Relaxed structures from a DFT study of an O vacancy holding one H in amorphous In-Ga-Zn oxide (In:Ga:Zn = 1:2:1)

They can include metastable forms and reference structures, such as a clean host or a free molecule. Learned potentials proposed many of the starting structures, and made any amorphous part.

A periodic cell (Ga36HIn18O98Zn18, charge +1), relaxed in r2SCAN:
171
Lattice="12.9681 0 0 0 12.9681 0 0 0 12.9681" pbc="T T T"
O 0.04 1.551 0.027
Ga 5.799 10.79 0.041
Ga 11.478 8.468 0.165
Ga 1.217 6.299 0.258
O 2.692 7.605 0.327
O 11.711 10.319 0.349
O 12.726 4.986 0.474
O 5.181 5.246 0.586
O 6.837 9.284 0.605
O 9.742 8.3 0.743
Ga 8.626 9.852 0.732
In 11.085 1.449 0.865
Zn 2.639 3.633 0.948
O 0.033 7.71 0.878
O 7.625 3.627 1.125
Ga 1.481 1.153 1.197
O 3.349 1.844 1.205
Ga 9.203 6.555 1.157
O 7.218 11.745 1.187
O 4.658 11.89 1.155
O 9.053 1.144 1.426
O 1.84 10.238 1.41
O 2.242 5.371 1.521
Zn 3.812 6.512 1.498
Ga 6.574 5.031 1.772
O 7.489 6.605 1.757
Ga 12.814 4.127 2.095
Ga 0.876 8.862 2.073
Ga 11.293 10.974 2.114
O 11.68 12.734 2.065
O 1.099 2.742 2.242
O 11.272 3.087 2.202
Zn 6.383 8.198 2.193
Ga 7.908 2.21 2.333
O 10.419 5.835 2.281
O 9.467 10.613 2.278
O 6.279 1.413 2.408
Ga 6.042 12.539 2.392
In 2.951 11.597 2.565
O 1.313 12.876 2.572
Zn 4.434 1.894 2.809
O 4.625 7.641 2.824
O 12.209 9.507 2.862
O 1.758 7.958 3.408
O 4.26 0.056 3.525
O 6.239 4.759 3.548
Ga 12.72 0.192 3.651
O 3.632 3.366 3.738
O 8.712 2.969 3.806
O 0.38 4.72 3.841
O 7.284 8.764 3.821
Ga 10.569 2.791 3.886
O 6.653 11.742 3.948
Ga 10.572 5.923 4.046
Ga 3.487 8.488 3.984
O 3.61 10.358 4.138
In 8.363 10.6 4.099
In 1.683 3.027 4.268
Zn 0.764 6.58 4.273
O 11.311 1.246 4.415
Ga 11.552 8.986 4.499
O 12.035 11.657 4.549
O 11.815 7.144 4.634
Ga 4.829 4.311 4.689
O 1.025 1.131 4.858
O 10.916 4.294 4.948
O 9.85 9.344 5.038
In 7.72 4.268 5.128
O 9.071 6.364 5.055
Ga 7.622 7.605 5.148
In 5.06 12.198 5.212
O 5.962 3.126 5.58
Zn 10.603 12.888 5.718
O 3.364 8.258 5.84
O 4.126 5.347 6.035
O 12.635 9.274 6
O 6.881 6.12 6.051
Ga 12.794 11.085 6.139
O 8.883 11.529 6.08
Ga 1.85 0.28 6.199
Zn 3.033 10.118 6.198
O 1.624 11.404 6.215
O 1.593 3.594 6.33
In 12.615 4.467 6.261
O 0.856 6.332 6.269
O 9.371 1.315 6.476
O 6.176 0.294 6.731
O 3.608 0.356 6.75
Zn 2.746 6.66 6.7
O 7.66 8.734 6.653
Ga 9.23 9.762 6.83
O 4.942 10.689 6.797
O 8.769 4.114 6.965
In 12.355 7.554 7.14
Ga 5.491 5.799 7.234
In 9.299 6.218 7.215
O 11.698 12.054 7.199
In 5.497 2.329 7.4
Ga 10 2.735 7.362
O 11.845 2.783 7.359
Zn 5.925 9.089 7.456
In 8.207 0.063 7.606
O 11.383 5.642 7.605
O 10.283 8.129 7.591
O 1.221 0.816 7.863
Ga 2.396 3.909 7.956
Ga 5.378 12.062 7.965
O 5.282 7.363 8.132
O 5.916 4.349 8.227
O 2.788 5.656 8.448
O 3.65 2.551 8.525
Ga 0.06 2.052 8.607
O 9.254 10.35 8.624
Ga 2.909 0.718 8.697
O 6.988 1.879 8.826
Zn 10.794 11.726 8.794
O 6.963 11.991 8.949
H 3.002 10.34 8.959
O 1.028 3.557 9.144
O 12.958 8.1 9.084
O 9.711 3.085 9.216
In 7.694 3.92 9.172
O 9.568 0.113 9.28
Zn 10.7 4.792 9.318
O 8.904 5.782 9.268
O 4.392 12.692 9.367
O 5.865 9.564 9.508
In 10.261 8.71 9.646
Ga 5.437 7.813 9.928
Zn 4.094 10.617 10.064
O 12.314 1.535 10.212
In 7.715 10.425 10.25
O 11.475 10.433 10.166
Ga 2.947 6.019 10.257
In 6.366 0.628 10.443
O 2.159 1.081 10.358
Zn 12.732 6.641 10.393
Ga 0.044 9.388 10.439
O 3.682 7.684 10.54
In 10.216 1.548 10.611
O 8.51 8.499 10.62
O 11.897 4.953 10.738
O 4.154 4.724 10.823
In 3.462 2.7 10.854
Zn 0.574 3.973 11.093
Zn 8.326 6.625 11.061
O 6.35 6.728 11.058
O 7.147 4.117 11.256
O 1.398 6.065 11.29
O 11.7 8.114 11.319
Ga 0.668 0.7 11.43
O 1.49 9.6 11.454
O 12.955 11.952 11.517
O 4.954 1.523 11.649
O 8.006 1.455 11.595
O 6.64 11.756 11.584
Ga 5.671 5.171 11.759
O 4.333 10.099 11.943
Ga 11.187 11.415 11.867
Ga 3.062 8.753 11.979
O 1.989 3.313 12.113
O 10.471 0.126 12.205
O 9.198 10.811 12.155
O 10.12 2.979 12.287
Ga 8.257 3.172 12.408
Zn 11.01 4.746 12.529
O 9.332 5.744 12.476
Zn 1.254 11.138 12.76
O 2.13 12.882 12.822
Zn 3.993 0.438 12.897
In 8.418 12.772 12.853

A periodic cell (Ga36HIn18O98Zn18, charge +1), relaxed in HSE06:
171
Lattice="12.9681 0 0 0 12.9681 0 0 0 12.9681" pbc="T T T"
O 0.042 1.549 0.038
Ga 5.817 10.784 0.016
Ga 11.486 8.489 0.171
Ga 1.22 6.306 0.27
O 2.694 7.61 0.301
O 11.73 10.334 0.367
O 12.722 5 0.491
O 5.197 5.261 0.568
O 6.855 9.304 0.629
Ga 8.642 9.871 0.73
O 9.757 8.318 0.762
In 11.089 1.449 0.867
O 0.038 7.728 0.884
Zn 2.639 3.629 0.962
O 7.617 3.613 1.113
O 7.229 11.769 1.128
O 4.678 11.884 1.146
Ga 1.489 1.147 1.205
O 3.357 1.84 1.228
Ga 9.195 6.577 1.157
O 9.056 1.161 1.398
O 1.85 10.247 1.426
O 2.256 5.38 1.515
Zn 3.821 6.532 1.477
Ga 6.578 5.024 1.759
O 7.481 6.601 1.755
Ga 12.83 4.117 2.095
Ga 0.874 8.879 2.083
Ga 11.303 10.994 2.122
O 11.684 12.756 2.093
O 11.282 3.086 2.195
Zn 6.392 8.202 2.211
Ga 7.918 2.213 2.331
O 1.105 2.73 2.256
O 10.363 5.828 2.304
O 9.48 10.628 2.282
O 6.298 1.404 2.431
Ga 6.074 12.538 2.353
In 2.968 11.595 2.57
O 1.328 12.87 2.578
Zn 4.438 1.862 2.842
O 4.62 7.655 2.821
O 12.222 9.539 2.883
O 1.753 7.963 3.405
O 4.294 0.015 3.544
O 6.231 4.697 3.52
Ga 12.751 0.203 3.67
O 8.728 2.968 3.807
O 3.626 3.323 3.783
O 0.4 4.708 3.832
O 7.317 8.751 3.834
Ga 10.589 2.808 3.882
O 6.706 11.697 3.874
Ga 3.478 8.486 3.985
Ga 10.559 5.935 4.057
O 3.629 10.355 4.137
In 8.403 10.569 4.096
In 1.675 3.021 4.288
Zn 0.757 6.574 4.271
O 11.373 1.294 4.442
Ga 11.565 8.978 4.505
O 11.819 7.148 4.599
O 12.042 11.687 4.571
Ga 4.826 4.308 4.683
O 1.104 1.103 4.873
O 10.938 4.31 4.941
In 7.706 4.245 5.126
O 9.096 6.387 5.116
O 9.874 9.348 5.058
In 5.149 12.073 5.146
Ga 7.626 7.59 5.161
O 5.953 3.138 5.596
Zn 10.636 12.92 5.73
O 3.338 8.249 5.832
O 4.108 5.333 6.027
O 6.826 6.094 5.951
O 12.628 9.269 6.012
Ga 12.785 11.078 6.149
O 8.847 11.501 6.075
Zn 3.029 10.102 6.229
O 1.612 11.386 6.234
Ga 1.861 0.25 6.252
O 1.559 3.604 6.345
In 12.6 4.477 6.281
O 0.83 6.34 6.274
O 9.359 1.289 6.492
O 6.141 0.307 6.662
Zn 2.732 6.646 6.701
O 7.664 8.705 6.667
Ga 9.221 9.75 6.833
O 4.941 10.695 6.775
O 3.59 0.283 6.908
O 8.777 4.117 6.943
Ga 5.494 5.794 7.194
In 9.349 6.208 7.233
In 12.369 7.571 7.175
O 11.687 12.04 7.205
In 5.485 2.351 7.406
Ga 9.971 2.721 7.365
O 11.813 2.802 7.382
Zn 5.926 9.102 7.457
In 8.16 0.028 7.57
O 11.401 5.653 7.629
O 10.299 8.135 7.63
O 1.196 0.828 7.885
Ga 5.253 12.151 7.903
Ga 2.369 3.901 7.972
O 5.285 7.35 8.098
O 5.934 4.363 8.206
O 3.638 2.562 8.531
O 2.762 5.644 8.457
Ga 0.033 2.058 8.617
O 9.237 10.359 8.618
Ga 2.883 0.727 8.739
O 6.943 1.88 8.825
Zn 10.767 11.753 8.797
H 3.034 10.296 8.905
O 6.881 11.991 8.882
O 0.008 8.118 9.098
O 9.68 3.078 9.212
O 1.004 3.553 9.156
In 7.679 3.917 9.179
O 9.515 0.12 9.265
Zn 10.694 4.77 9.335
O 8.897 5.766 9.255
O 4.367 12.679 9.418
O 5.862 9.53 9.485
In 10.262 8.755 9.662
Ga 5.428 7.785 9.893
Zn 4.113 10.623 10.042
O 12.282 1.51 10.205
In 7.676 10.425 10.176
O 11.478 10.457 10.161
Ga 2.942 6.009 10.259
In 6.349 0.599 10.422
O 2.134 1.11 10.382
Zn 12.73 6.666 10.42
Ga 0.051 9.418 10.436
O 3.685 7.669 10.528
In 10.191 1.54 10.597
O 8.515 8.535 10.617
O 11.893 4.973 10.746
O 4.155 4.718 10.82
In 3.466 2.701 10.874
Zn 8.33 6.65 11.042
O 6.353 6.715 11.021
Zn 0.586 4.003 11.101
O 7.146 4.107 11.253
O 1.399 6.068 11.298
O 11.708 8.155 11.323
Ga 0.643 0.702 11.437
O 1.514 9.624 11.427
O 6.662 11.724 11.538
O 12.957 11.95 11.528
O 7.987 1.434 11.58
O 4.95 1.509 11.632
Ga 5.677 5.172 11.745
O 4.348 10.09 11.928
Ga 11.19 11.419 11.883
Ga 3.071 8.753 11.955
O 2.003 3.331 12.12
O 10.486 0.144 12.196
O 9.24 10.83 12.179
O 10.097 2.981 12.264
Ga 8.239 3.139 12.401
Zn 10.995 4.748 12.531
O 9.345 5.794 12.471
Zn 1.279 11.141 12.76
In 8.444 12.776 12.825
O 2.133 12.891 12.829
Zn 3.995 0.444 12.908
